Relaxed structures from a DFT study of a free-standing (010) film of 6 cation layers cut from polar orthorhombic (Pca21) HfO2; polar axis c, with 1 × (O replaced by 2 Cl) on each face per 26 Å² cell

They can include metastable forms, forms that only their symmetry keeps from distorting, and reference structures, such as a clean host or a free molecule. Many lattices were held, and may come from another functional. Learned potentials proposed many of the starting structures, and made any amorphous part.

A film (4 Cl, 12 Hf and 22 O atoms), relaxed in r2SCAN+rVV10:
38
Lattice="5.0381 0 0 0 5.2247 0 0 0 30.1" pbc="T T F"
Cl 2.426 4.199 7.02
Cl 4.645 1.127 7.092
O 2.033 1.748 8.05
Hf 1.274 0.201 8.867
Hf 3.577 2.48 8.895
O 4.965 3.895 9.742
O 2.456 4.023 9.906
O 4.95 1.332 10.114
O 2.473 1.301 10.396
Hf 1.178 2.802 11.162
Hf 3.758 5.061 11.232
O 0.56 4.56 12.146
O 3.065 3.297 12.18
O 0.534 1.93 12.88
O 3.1 0.665 12.967
Hf 1.228 0.186 13.885
Hf 3.74 2.45 13.89
O 5.01 3.861 14.835
O 2.473 4 14.843
O 5.01 1.249 15.265
O 2.473 1.388 15.257
Hf 1.228 2.799 16.214
Hf 3.74 5.062 16.21
O 3.099 3.277 17.132
O 0.534 4.543 17.219
O 3.065 0.685 17.92
O 0.56 1.948 17.954
Hf 1.178 0.19 18.938
Hf 3.758 2.449 18.867
O 2.473 3.914 19.704
O 4.949 3.944 19.986
O 2.455 1.411 20.194
O 4.964 1.283 20.358
Hf 1.273 2.814 21.233
Hf 3.577 5.093 21.205
O 2.032 4.36 22.049
Cl 4.644 3.739 23.007
Cl 2.425 1.586 23.08
